Relaxed structures from a DFT study of the C vacancy at the C core of the basal 30° Shockley partial in SiC (P63mc)

They can include metastable forms and reference structures, such as a clean host or a free molecule. Learned potentials proposed many of the starting structures, and made any amorphous part.

The defect in the dipole's cell (C447Si448, charge +1, net moment 1 μB), relaxed in r2SCAN:
895
Lattice="19.1785 -20.1684 -0.681 18.2296 20.1684 0.7312 0 0 12.3107" pbc="T T T"
Si 20.816 -2.199 0.127
C 15.353 -0.333 0.055
Si 11.812 0.283 0.077
C 17.272 -17.957 0.193
Si 20.838 -17.333 0.197
C 20.895 -5.353 0.239
Si 19.104 -4.729 0.224
C 19.048 -2.834 0.151
C 24.43 -2.8 0.182
Si 15.479 -2.222 0.18
Si 26.208 -2.137 0.195
C 15.554 -15.434 0.285
C 20.891 -15.443 0.25
Si 19.115 -14.809 0.26
C 19.142 -12.914 0.29
C 24.5 -12.925 0.316
Si 15.585 -12.287 0.323
Si 20.926 -12.29 0.291
C 15.592 -10.401 0.322
C 20.933 -10.398 0.301
Si 17.369 -9.772 0.3
Si 22.714 -9.763 0.322
C 17.359 -7.878 0.281
C 22.706 -7.861 0.316
Si 15.58 -7.26 0.296
Si 20.918 -7.244 0.281
C 15.556 -5.372 0.266
Si 13.777 -4.754 0.308
Si 24.473 -4.696 0.276
C 13.723 -2.858 0.262
C 13.806 -12.902 0.363
C 10.257 -10.387 0.426
C 26.288 -10.404 0.384
Si 12.036 -9.772 0.373
C 12.032 -7.886 0.354
Si 10.256 -7.277 0.413
Si 26.284 -7.211 0.391
C 10.252 -5.393 0.42
C 26.28 -5.299 0.358
Si 10.225 -2.326 0.448
C 10.223 -0.502 0.421
Si 28.07 -9.767 0.451
C 28.066 -7.856 0.477
Si 8.474 -4.789 0.512
Si 29.895 -4.699 0.544
C 31.673 -5.351 0.597
C 8.474 -2.916 0.572
C 29.94 -2.801 0.604
C 3.226 -2.843 0.67
Si 5.004 -2.223 0.659
Si 31.754 -2.191 0.691
C 5.103 -0.328 0.748
C 31.881 -0.297 0.838
Si 3.338 0.312 0.776
Si 8.633 0.282 0.778
Si 35.423 0.321 0.84
Si 30.143 0.344 0.91
C 3.434 2.201 0.877
C 8.828 2.143 1.02
C 30.203 2.243 1.025
Si 7.041 2.806 0.956
Si 33.741 2.845 0.962
C 7.085 4.694 1.003
Si 5.3 5.344 0.969
Si 7.11 7.862 1.042
Si 28.48 2.972 1.141
Si 10.697 5.298 1.127
Si 32.018 5.375 1.069
C 10.688 7.21 1.125
C 28.491 4.829 1.162
Si 26.71 5.421 1.239
C 26.709 7.3 1.231
Si 12.472 7.852 1.204
Si 28.488 7.906 1.171
C 12.464 9.751 1.215
Si 24.927 10.401 1.227
C 24.931 12.286 1.222
Si 12.472 12.923 1.248
C 24.996 2.253 1.313
C 12.495 4.681 1.256
C 23.181 4.754 1.32
Si 16.076 5.349 1.322
Si 21.404 5.373 1.34
C 16.051 7.244 1.28
C 21.384 7.265 1.308
Si 17.828 7.876 1.302
Si 23.154 7.897 1.283
C 17.818 9.764 1.292
C 23.15 9.778 1.266
Si 14.248 10.389 1.261
Si 19.596 10.399 1.292
C 14.253 12.29 1.282
C 19.604 12.292 1.301
Si 17.827 12.915 1.309
Si 23.158 12.909 1.271
C 17.854 14.805 1.341
C 23.177 14.794 1.303
Si 16.081 15.438 1.34
Si 21.411 15.431 1.34
Si 25.072 0.353 1.434
C 14.337 2.188 1.418
C 19.701 2.215 1.422
Si 12.524 2.788 1.356
Si 17.915 2.836 1.42
Si 23.222 2.865 1.369
C 17.863 4.724 1.353
C 16.135 17.334 1.402
Si 17.924 17.964 1.42
C 23.339 -0.297 1.522
Si 19.799 0.32 1.524
C 18.007 19.859 1.498
C 18.044 -0.322 1.557
Si 14.458 0.298 1.592
C 19.935 -17.959 1.722
Si 18.168 -17.329 1.74
C 16.386 -2.846 1.719
C 21.727 -2.822 1.689
Si 18.146 -2.211 1.675
Si 23.5 -2.181 1.685
C 12.688 -0.36 1.69
C 18.217 -15.439 1.794
Si 16.447 -14.805 1.823
Si 21.79 -14.812 1.8
C 21.818 -12.914 1.829
Si 18.252 -12.29 1.833
C 18.26 -10.401 1.838
Si 20.039 -9.768 1.837
C 14.697 -7.884 1.844
C 20.03 -7.872 1.822
Si 18.247 -7.254 1.813
C 18.223 -5.364 1.775
C 23.58 -5.334 1.817
Si 16.44 -4.74 1.786
Si 21.781 -4.718 1.772
C 27.206 -2.721 1.815
Si 12.834 -2.244 1.809
C 16.472 -12.912 1.853
Si 12.924 -12.275 1.912
Si 23.605 -12.291 1.852
C 12.928 -10.396 1.904
C 23.61 -10.395 1.869
Si 14.704 -9.774 1.865
Si 25.393 -9.759 1.914
C 25.387 -7.848 1.919
Si 12.919 -7.274 1.882
Si 23.597 -7.23 1.86
C 12.902 -5.39 1.865
Si 27.191 -4.654 1.903
Si 9.365 -9.773 1.972
C 9.364 -7.893 1.958
Si 7.588 -7.28 2.025
Si 28.965 -7.223 2.034
Si 11.125 -4.783 1.96
C 11.092 -2.887 1.99
C 7.594 -5.405 2.054
C 28.975 -5.318 2.051
Si 5.833 -4.754 2.114
Si 7.639 -2.257 2.147
Si 29.052 -2.159 2.144
Si 32.581 -4.722 2.161
C 5.865 -2.86 2.179
C 32.634 -2.825 2.229
Si 2.349 -2.209 2.221
Si 34.433 -2.201 2.268
C 7.741 -0.361 2.275
C 2.43 -0.313 2.295
Si 0.672 0.319 2.318
Si 5.986 0.296 2.315
Si 27.634 0.55 2.347
C 34.524 -0.306 2.368
Si 32.764 0.329 2.403
Si 4.336 2.828 2.438
C 29.274 -0.293 2.455
C 6.113 2.183 2.457
C 32.847 2.22 2.496
C 4.391 4.718 2.491
Si 9.777 2.741 2.635
Si 31.093 2.862 2.566
C 9.79 4.652 2.633
C 31.126 4.751 2.614
Si 7.998 5.316 2.565
C 8.007 7.224 2.587
C 27.619 2.369 2.704
Si 29.37 5.419 2.693
C 29.377 7.298 2.702
Si 9.792 7.852 2.654
C 9.787 9.755 2.68
Si 11.57 10.393 2.745
Si 25.851 2.918 2.823
C 25.827 4.792 2.796
Si 13.396 5.331 2.796
Si 24.054 5.397 2.843
C 13.374 7.23 2.758
C 18.72 7.254 2.847
C 24.043 7.283 2.82
Si 15.154 7.866 2.808
Si 20.493 7.884 2.844
Si 25.818 7.904 2.776
C 15.144 9.758 2.806
C 20.486 9.77 2.829
C 25.815 9.781 2.758
Si 16.926 10.394 2.829
Si 22.262 10.402 2.81
C 11.57 12.299 2.772
C 16.932 12.291 2.843
C 22.268 12.291 2.812
Si 15.153 12.915 2.831
Si 20.495 12.914 2.841
C 11.601 2.133 2.889
C 22.353 2.23 2.927
Si 15.241 2.825 2.943
Si 20.575 2.847 2.947
C 15.19 4.713 2.863
C 20.525 4.736 2.89
Si 18.745 5.36 2.885
C 15.179 14.807 2.864
C 20.518 14.802 2.873
Si 18.749 15.435 2.89
C 18.798 17.33 2.949
C 26.052 -0.247 2.988
Si 22.443 0.335 3.041
C 17.037 2.206 2.969
C 15.41 -0.336 3.119
C 20.693 -0.311 3.084
Si 17.153 0.311 3.079
C 19.047 -2.834 3.23
Si 15.498 -2.225 3.25
Si 20.813 -2.199 3.206
C 17.272 -17.956 3.271
Si 20.833 -17.33 3.276
C 20.887 -15.441 3.329
Si 19.112 -14.808 3.338
C 15.567 -5.379 3.342
C 20.895 -5.353 3.317
Si 19.104 -4.729 3.302
C 13.752 -2.874 3.326
C 24.446 -2.787 3.259
Si 26.235 -2.117 3.279
Si 11.786 0.25 3.272
C 15.554 -15.434 3.362
C 13.807 -12.903 3.441
C 19.141 -12.913 3.368
C 24.499 -12.922 3.393
Si 15.586 -12.289 3.4
Si 20.924 -12.288 3.369
C 15.593 -10.404 3.398
C 20.932 -10.398 3.379
Si 17.37 -9.774 3.378
Si 22.713 -9.762 3.401
C 12.034 -7.895 3.432
C 17.364 -7.88 3.358
C 22.705 -7.862 3.394
Si 15.586 -7.265 3.373
Si 20.918 -7.244 3.36
C 26.282 -5.299 3.434
Si 13.79 -4.766 3.38
Si 24.478 -4.689 3.353
C 10.256 -10.388 3.504
C 26.288 -10.403 3.463
Si 12.037 -9.777 3.451
Si 28.071 -9.767 3.529
Si 10.252 -7.296 3.488
Si 26.285 -7.211 3.468
C 10.246 -5.428 3.498
C 28.067 -7.856 3.554
Si 8.476 -4.797 3.59
Si 29.894 -4.7 3.626
Si 10.23 -2.328 3.602
C 31.673 -5.351 3.676
C 8.474 -2.92 3.657
C 3.216 -2.845 3.746
C 29.936 -2.803 3.694
Si 4.988 -2.221 3.733
Si 31.749 -2.187 3.776
C 5.06 -0.326 3.819
Si 3.316 0.315 3.849
C 31.862 -0.293 3.934
Si 8.579 0.264 3.87
Si 35.425 0.321 3.918
Si 30.103 0.352 4.006
C 3.424 2.205 3.955
Si 7.029 2.809 4.032
Si 33.741 2.846 4.039
Si 5.296 5.347 4.046
C 10.212 -0.511 4.144
C 8.808 2.139 4.097
C 30.205 2.241 4.109
C 7.08 4.698 4.08
Si 32.019 5.375 4.146
Si 7.11 7.864 4.12
Si 28.474 2.928 4.228
C 28.486 4.804 4.244
Si 10.701 5.303 4.199
C 10.691 7.213 4.202
Si 28.487 7.907 4.249
C 12.502 4.687 4.325
Si 26.712 5.415 4.317
C 26.709 7.296 4.309
Si 12.473 7.854 4.282
C 12.465 9.753 4.293
C 23.149 9.777 4.343
Si 14.249 10.39 4.339
Si 24.926 10.398 4.305
C 24.929 12.281 4.302
Si 12.472 12.923 4.326
Si 23.157 12.906 4.348
C 24.996 2.262 4.388
Si 12.539 2.797 4.412
Si 23.222 2.866 4.444
C 17.863 4.725 4.432
C 23.18 4.754 4.397
Si 16.077 5.349 4.401
Si 21.403 5.373 4.417
C 16.051 7.244 4.359
C 21.383 7.265 4.385
Si 17.828 7.876 4.38
Si 23.153 7.896 4.36
C 17.818 9.764 4.37
Si 19.597 10.398 4.37
C 14.253 12.29 4.36
C 19.604 12.292 4.379
Si 17.827 12.914 4.388
C 17.854 14.804 4.42
C 23.172 14.79 4.38
Si 16.082 15.438 4.418
Si 21.407 15.43 4.417
Si 25.11 0.37 4.495
C 14.357 2.19 4.485
C 19.703 2.215 4.502
Si 17.917 2.836 4.499
C 16.135 17.333 4.48
Si 17.924 17.964 4.499
C 18.044 -0.321 4.645
C 23.358 -0.288 4.583
Si 14.54 0.297 4.643
Si 19.799 0.321 4.608
C 18.009 19.859 4.578
C 12.85 -0.372 4.72
C 19.934 -17.959 4.803
Si 18.167 -17.329 4.82
Si 21.783 -4.716 4.848
C 16.389 -2.845 4.801
C 21.73 -2.819 4.765
Si 18.148 -2.21 4.756
Si 23.504 -2.173 4.758
C 18.217 -15.439 4.873
Si 16.446 -14.805 4.903
Si 21.788 -14.809 4.878
C 16.471 -12.912 4.932
C 21.817 -12.913 4.907
Si 18.252 -12.29 4.912
Si 23.605 -12.292 4.93
C 18.26 -10.402 4.917
C 23.61 -10.396 4.948
Si 14.708 -9.779 4.943
Si 20.039 -9.768 4.916
C 14.707 -7.895 4.922
C 20.03 -7.872 4.901
Si 18.248 -7.254 4.892
Si 23.597 -7.23 4.936
C 12.93 -5.423 4.939
C 18.224 -5.365 4.854
C 23.581 -5.334 4.892
Si 16.442 -4.741 4.865
C 27.197 -2.731 4.896
Si 12.879 -2.266 4.867
Si 12.925 -12.275 4.99
C 12.929 -10.396 4.983
Si 25.393 -9.759 4.992
C 9.363 -7.894 5.042
C 25.388 -7.847 4.997
Si 12.932 -7.292 4.957
Si 11.158 -4.845 5.016
Si 27.188 -4.657 4.981
C 11.172 -3.013 5.019
Si 9.365 -9.774 5.053
Si 7.587 -7.281 5.103
Si 28.965 -7.225 5.112
C 7.589 -5.407 5.13
C 28.973 -5.322 5.13
Si 5.827 -4.758 5.188
Si 32.583 -4.723 5.238
Si 7.599 -2.253 5.207
Si 29.023 -2.147 5.223
C 5.843 -2.87 5.251
C 32.639 -2.828 5.305
Si 2.35 -2.209 5.301
Si 34.435 -2.201 5.346
C 7.611 -0.359 5.323
C 2.434 -0.313 5.384
C 34.531 -0.306 5.443
Si 0.672 0.318 5.402
Si 5.924 0.305 5.384
C 29.162 -0.262 5.516
Si 32.776 0.331 5.472
C 6.099 2.189 5.533
Si 4.33 2.834 5.515
C 32.85 2.221 5.574
Si 31.097 2.864 5.64
C 4.388 4.721 5.569
Si 8.002 5.314 5.638
Si 9.799 2.745 5.685
C 9.797 4.653 5.704
C 31.128 4.753 5.691
C 8.008 7.222 5.664
Si 9.793 7.851 5.731
C 27.59 2.373 5.777
Si 29.372 5.421 5.763
C 13.373 7.226 5.838
C 29.377 7.298 5.777
C 9.787 9.755 5.758
C 25.815 9.78 5.837
Si 11.57 10.393 5.823
C 10.247 -0.517 5.892
C 11.638 2.151 5.94
Si 25.836 2.929 5.898
C 15.189 4.712 5.943
C 25.821 4.799 5.876
Si 13.394 5.325 5.875
Si 24.05 5.4 5.921
C 18.72 7.254 5.926
C 24.041 7.285 5.897
Si 15.154 7.865 5.887
Si 20.494 7.884 5.922
Si 25.817 7.904 5.853
C 15.143 9.757 5.884
C 20.486 9.77 5.908
Si 16.925 10.393 5.906
Si 22.262 10.402 5.888
C 11.569 12.299 5.85
C 16.932 12.29 5.921
C 22.269 12.291 5.892
Si 15.153 12.915 5.909
Si 20.495 12.914 5.919
C 15.18 14.806 5.941
C 25.946 -0.284 6.044
C 22.357 2.23 6.005
Si 15.239 2.825 6.019
Si 20.577 2.847 6.026
C 20.527 4.736 5.968
Si 18.746 5.361 5.964
C 20.518 14.802 5.952
Si 18.749 15.436 5.969
C 18.798 17.331 6.029
Si 22.455 0.336 6.111
Si 27.589 0.554 6.14
C 17.035 2.206 6.05
C 15.404 -0.333 6.22
C 20.703 -0.311 6.162
Si 11.876 0.266 6.155
Si 17.152 0.312 6.173
C 19.049 -2.833 6.31
C 24.43 -2.8 6.338
Si 15.501 -2.222 6.335
Si 20.817 -2.199 6.285
C 17.272 -17.957 6.35
Si 20.836 -17.332 6.355
C 15.553 -15.434 6.442
C 20.889 -15.442 6.407
Si 19.114 -14.809 6.417
C 19.142 -12.914 6.447
Si 20.926 -12.29 6.448
C 17.363 -7.88 6.437
Si 20.919 -7.244 6.438
C 15.566 -5.378 6.421
C 20.896 -5.353 6.395
Si 19.106 -4.729 6.381
Si 24.472 -4.696 6.432
C 13.753 -2.87 6.412
Si 26.207 -2.137 6.35
C 13.806 -12.902 6.52
C 24.503 -12.928 6.47
Si 15.585 -12.289 6.48
C 15.593 -10.403 6.48
C 20.932 -10.399 6.458
C 26.288 -10.405 6.54
Si 12.037 -9.776 6.53
Si 17.37 -9.773 6.456
Si 22.714 -9.763 6.48
C 12.034 -7.892 6.51
C 22.706 -7.862 6.472
Si 15.585 -7.264 6.45
Si 26.284 -7.211 6.547
C 26.28 -5.299 6.513
Si 13.789 -4.763 6.457
Si 10.251 -2.319 6.474
C 10.257 -10.389 6.583
Si 28.071 -9.768 6.607
C 28.066 -7.856 6.632
Si 10.254 -7.29 6.572
C 10.25 -5.414 6.575
Si 8.48 -4.787 6.651
Si 29.895 -4.699 6.699
C 8.492 -2.908 6.693
C 31.673 -5.351 6.753
C 3.221 -2.845 6.828
C 29.94 -2.801 6.759
Si 4.995 -2.223 6.812
Si 31.754 -2.191 6.846
Si 8.677 0.25 6.751
C 5.079 -0.329 6.921
Si 3.326 0.313 6.944
C 31.881 -0.297 6.993
Si 35.422 0.321 6.998
C 3.429 2.202 7.036
Si 30.143 0.344 7.066
C 8.852 2.114 7.147
Si 7.051 2.79 7.094
Si 33.74 2.845 7.118
Si 5.303 5.339 7.121
C 30.203 2.243 7.181
C 7.092 4.683 7.153
Si 32.018 5.375 7.225
Si 7.111 7.861 7.197
Si 28.48 2.972 7.297
C 28.491 4.828 7.318
Si 10.698 5.297 7.276
C 10.69 7.209 7.28
Si 28.488 7.904 7.328
C 12.495 4.676 7.41
Si 26.71 5.421 7.395
C 16.051 7.244 7.437
C 26.708 7.299 7.387
Si 12.472 7.853 7.36
Si 23.154 7.897 7.439
C 12.464 9.751 7.371
C 17.817 9.764 7.448
C 23.15 9.778 7.422
Si 14.249 10.389 7.417
Si 19.596 10.398 7.448
Si 24.926 10.399 7.384
C 14.253 12.29 7.438
C 24.93 12.284 7.382
Si 12.472 12.923 7.404
Si 23.158 12.907 7.428
C 24.996 2.253 7.469
Si 12.531 2.783 7.483
Si 23.222 2.865 7.525
C 17.863 4.725 7.511
C 23.181 4.753 7.476
Si 16.076 5.349 7.479
Si 21.404 5.373 7.496
C 21.383 7.265 7.463
Si 17.828 7.876 7.458
C 19.604 12.292 7.457
Si 17.827 12.914 7.465
C 17.853 14.804 7.498
C 23.175 14.792 7.461
Si 16.081 15.438 7.497
Si 21.409 15.43 7.497
Si 25.072 0.353 7.59
C 14.341 2.187 7.565
C 19.701 2.215 7.58
Si 17.915 2.837 7.578
C 16.134 17.334 7.559
Si 17.923 17.964 7.578
C 18.048 -0.321 7.727
C 23.34 -0.297 7.679
Si 14.477 0.301 7.723
Si 19.802 0.321 7.687
C 18.006 19.859 7.66
C 21.728 -2.822 7.847
Si 18.148 -2.21 7.837
Si 23.5 -2.181 7.842
C 12.698 -0.363 7.776
C 19.936 -17.96 7.881
Si 18.169 -17.329 7.897
C 18.223 -5.364 7.932
Si 16.441 -4.74 7.943
Si 21.782 -4.718 7.928
C 16.388 -2.845 7.882
Si 12.851 -2.246 7.931
C 18.218 -15.44 7.95
Si 16.447 -14.805 7.98
Si 21.795 -14.816 7.955
C 16.472 -12.912 8.01
C 21.821 -12.918 7.985
Si 18.253 -12.29 7.99
Si 23.608 -12.296 8.007
C 18.26 -10.402 7.995
C 23.611 -10.399 8.025
Si 14.703 -9.772 8.021
Si 20.039 -9.768 7.993
C 14.695 -7.879 7.999
C 20.03 -7.872 7.979
Si 12.916 -7.268 8.035
Si 18.247 -7.253 7.97
Si 23.597 -7.23 8.015
C 12.898 -5.377 8.016
C 23.581 -5.335 7.973
C 27.206 -2.721 7.97
Si 12.924 -12.274 8.069
C 12.927 -10.395 8.062
Si 9.365 -9.772 8.131
Si 25.394 -9.76 8.069
C 9.364 -7.891 8.12
C 25.387 -7.849 8.075
Si 11.121 -4.767 8.089
Si 27.191 -4.654 8.058
C 11.086 -2.835 8.074
Si 7.591 -7.273 8.181
Si 28.965 -7.224 8.189
C 7.602 -5.389 8.206
C 28.975 -5.318 8.206
Si 5.837 -4.752 8.264
Si 32.581 -4.722 8.316
C 5.878 -2.857 8.324
Si 7.656 -2.261 8.26
Si 29.052 -2.159 8.299
C 32.633 -2.825 8.385
Si 2.352 -2.209 8.379
Si 34.432 -2.201 8.425
C 7.846 -0.375 8.358
Si 6.033 0.288 8.445
C 2.433 -0.314 8.464
C 34.522 -0.306 8.524
Si 0.673 0.318 8.48
Si 27.635 0.55 8.502
C 29.274 -0.293 8.61
Si 32.763 0.329 8.559
C 6.138 2.169 8.606
Si 4.348 2.819 8.59
C 4.4 4.709 8.646
C 32.846 2.22 8.652
Si 31.093 2.862 8.722
Si 8.003 5.306 8.715
C 8.009 7.216 8.742
Si 9.788 2.729 8.757
C 9.793 4.638 8.781
C 31.126 4.751 8.77
Si 29.37 5.419 8.849
Si 9.792 7.848 8.809
C 9.787 9.752 8.835
C 27.619 2.369 8.86
C 13.373 7.226 8.914
C 29.377 7.298 8.859
Si 25.818 7.904 8.932
C 25.816 9.781 8.915
Si 11.569 10.392 8.901
C 11.569 12.299 8.928
C 11.6 2.113 9.031
Si 25.851 2.918 8.979
C 15.186 4.71 9.019
C 20.525 4.736 9.046
C 25.827 4.792 8.952
Si 13.393 5.326 8.951
Si 18.745 5.361 9.042
Si 24.054 5.397 8.998
C 18.72 7.254 9.004
C 24.043 7.283 8.975
Si 15.153 7.865 8.964
Si 20.493 7.884 9
C 15.143 9.757 8.961
C 20.486 9.771 8.985
Si 16.925 10.393 8.984
Si 22.262 10.402 8.966
C 16.932 12.29 8.999
C 22.268 12.292 8.969
Si 15.152 12.915 8.987
Si 20.495 12.914 8.997
C 15.179 14.807 9.019
C 20.519 14.802 9.03
Si 18.75 15.435 9.047
C 26.053 -0.247 9.143
C 17.028 2.204 9.127
C 22.353 2.23 9.083
Si 15.233 2.823 9.099
Si 20.574 2.848 9.105
C 18.8 17.33 9.107
C 20.694 -0.311 9.244
Si 17.135 0.31 9.242
Si 22.443 0.335 9.198
C 15.372 -0.334 9.281
Si 11.815 0.236 9.293
C 17.272 -17.957 9.426
Si 20.841 -17.335 9.431
C 19.046 -2.834 9.389
C 24.447 -2.787 9.414
Si 15.485 -2.223 9.408
Si 20.813 -2.199 9.364
Si 26.236 -2.117 9.434
C 15.554 -15.434 9.518
C 20.893 -15.445 9.484
Si 19.116 -14.81 9.494
C 19.143 -12.915 9.524
C 24.505 -12.933 9.548
Si 20.927 -12.291 9.525
C 20.933 -10.4 9.535
Si 17.369 -9.771 9.533
C 17.359 -7.877 9.514
C 22.705 -7.863 9.55
Si 15.581 -7.259 9.528
Si 20.918 -7.244 9.516
C 15.557 -5.372 9.498
C 20.894 -5.353 9.474
Si 13.78 -4.752 9.535
Si 19.104 -4.729 9.46
Si 24.479 -4.689 9.509
C 13.727 -2.857 9.483
C 13.807 -12.902 9.597
Si 15.585 -12.287 9.556
C 15.591 -10.4 9.555
C 26.288 -10.406 9.617
Si 12.037 -9.771 9.607
Si 22.714 -9.764 9.556
C 12.032 -7.884 9.587
Si 10.255 -7.279 9.642
Si 26.285 -7.211 9.623
C 10.252 -5.394 9.645
C 26.282 -5.3 9.589
C 10.257 -10.385 9.661
Si 28.071 -9.768 9.684
C 28.067 -7.857 9.709
Si 8.488 -4.777 9.738
Si 10.244 -2.272 9.663
C 31.672 -5.351 9.831
Si 29.893 -4.7 9.781
C 8.493 -2.872 9.795
C 29.936 -2.803 9.849
C 3.231 -2.842 9.901
Si 5.011 -2.223 9.885
Si 31.749 -2.187 9.931
C 5.122 -0.329 9.971
Si 8.672 0.218 9.97
Si 3.347 0.31 10.005
C 31.861 -0.293 10.09
Si 35.425 0.321 10.074
C 3.44 2.198 10.11
Si 30.102 0.352 10.161
C 8.88 2.084 10.242
Si 7.054 2.774 10.18
Si 33.741 2.846 10.195
C 7.101 4.671 10.233
Si 5.307 5.332 10.2
C 30.205 2.241 10.265
Si 32.019 5.375 10.302
Si 7.112 7.859 10.275
Si 28.474 2.928 10.383
C 28.486 4.804 10.399
Si 10.695 5.294 10.355
C 10.688 7.206 10.357
Si 12.471 7.851 10.437
Si 28.487 7.908 10.405
C 12.464 9.75 10.448
C 24.996 2.262 10.543
C 12.494 4.676 10.478
Si 26.712 5.416 10.473
C 16.05 7.242 10.514
C 21.384 7.266 10.541
C 26.71 7.297 10.464
Si 17.827 7.875 10.536
Si 23.154 7.897 10.516
C 17.817 9.764 10.525
C 23.15 9.779 10.499
Si 14.248 10.389 10.494
Si 19.596 10.398 10.526
Si 24.927 10.402 10.46
C 14.253 12.289 10.516
C 19.603 12.292 10.535
C 24.931 12.287 10.457
Si 12.472 12.922 10.481
Si 17.827 12.914 10.543
Si 23.159 12.909 10.503
C 23.178 14.796 10.534
C 14.335 2.186 10.643
Si 12.526 2.788 10.579
Si 23.223 2.866 10.599
C 17.861 4.723 10.588
C 23.181 4.755 10.552
Si 16.074 5.347 10.557
Si 21.404 5.374 10.572
C 17.854 14.804 10.576
Si 16.081 15.438 10.574
Si 21.412 15.431 10.572
C 16.135 17.333 10.636
C 23.36 -0.289 10.739
Si 25.111 0.37 10.651
C 19.697 2.215 10.658
Si 17.911 2.835 10.656
Si 17.924 17.963 10.655
C 18.008 19.858 10.735
C 18.03 -0.322 10.801
Si 14.466 0.298 10.795
Si 19.791 0.32 10.764
C 21.732 -2.82 10.921
Si 18.139 -2.21 10.913
Si 23.505 -2.174 10.914
C 12.7 -0.366 10.864
C 19.939 -17.961 10.956
Si 18.17 -17.33 10.974
C 18.218 -15.441 11.027
Si 21.793 -14.815 11.032
Si 18.245 -7.252 11.047
C 18.219 -5.363 11.009
C 23.582 -5.335 11.047
Si 16.434 -4.738 11.021
Si 21.784 -4.716 11.004
C 16.375 -2.842 10.958
Si 12.846 -2.252 11.03
Si 16.447 -14.806 11.057
C 16.472 -12.911 11.087
C 21.821 -12.917 11.062
Si 12.924 -12.273 11.145
Si 18.253 -12.29 11.067
Si 23.607 -12.295 11.084
C 12.927 -10.392 11.138
C 18.259 -10.401 11.071
C 23.611 -10.398 11.101
Si 14.704 -9.772 11.098
Si 20.038 -9.768 11.07
Si 25.394 -9.76 11.146
C 14.696 -7.881 11.077
C 20.028 -7.871 11.056
Si 12.919 -7.27 11.114
Si 23.598 -7.23 11.091
C 12.904 -5.385 11.095
Si 27.188 -4.657 11.136
C 27.197 -2.731 11.051
Si 9.366 -9.767 11.208
C 9.367 -7.882 11.194
C 25.388 -7.848 11.152
Si 11.13 -4.784 11.169
C 11.105 -2.89 11.175
Si 7.59 -7.273 11.255
Si 28.965 -7.225 11.267
C 7.599 -5.391 11.28
C 28.973 -5.322 11.285
Si 5.833 -4.754 11.344
Si 32.583 -4.724 11.393
C 5.865 -2.862 11.407
Si 7.632 -2.26 11.379
Si 29.022 -2.147 11.378
C 32.638 -2.828 11.46
Si 2.358 -2.209 11.454
Si 34.434 -2.201 11.5
C 7.757 -0.369 11.482
C 2.448 -0.314 11.531
Si 5.995 0.297 11.535
C 34.53 -0.306 11.598
Si 0.68 0.317 11.553
Si 32.775 0.331 11.628
C 29.162 -0.262 11.671
C 6.128 2.176 11.688
C 32.85 2.221 11.729
Si 4.345 2.824 11.669
C 4.397 4.713 11.724
Si 31.097 2.864 11.795
C 31.127 4.753 11.846
Si 8.003 5.309 11.798
C 8.008 7.218 11.819
C 27.59 2.373 11.933
Si 9.801 2.735 11.868
C 9.793 4.644 11.862
Si 29.372 5.422 11.918
C 29.378 7.299 11.932
Si 9.792 7.849 11.887
C 9.787 9.753 11.913
C 25.821 4.799 12.031
Si 13.39 5.322 12.032
C 13.371 7.223 11.991
Si 15.152 7.864 12.041
Si 25.818 7.906 12.008
C 15.142 9.756 12.039
C 25.817 9.783 11.991
Si 11.569 10.392 11.978
Si 22.262 10.403 12.043
C 11.569 12.298 12.005
C 22.269 12.293 12.046
C 11.625 2.154 12.113
Si 25.837 2.929 12.053
C 15.184 4.708 12.097
C 20.527 4.736 12.123
Si 18.745 5.36 12.119
Si 24.051 5.401 12.076
C 18.721 7.254 12.081
C 24.042 7.286 12.053
Si 20.494 7.884 12.077
C 20.486 9.771 12.063
Si 16.925 10.393 12.062
C 16.932 12.29 12.076
Si 15.152 12.914 12.064
Si 20.495 12.915 12.074
C 15.18 14.806 12.097
C 20.52 14.803 12.106
Si 18.751 15.436 12.124
C 25.946 -0.284 12.199
C 17.024 2.204 12.205
C 22.357 2.23 12.159
Si 15.229 2.82 12.18
Si 20.576 2.847 12.18
C 18.803 17.331 12.182
C 20.701 -0.312 12.314
Si 17.124 0.31 12.321
Si 22.454 0.335 12.265
Si 27.589 0.554 12.295
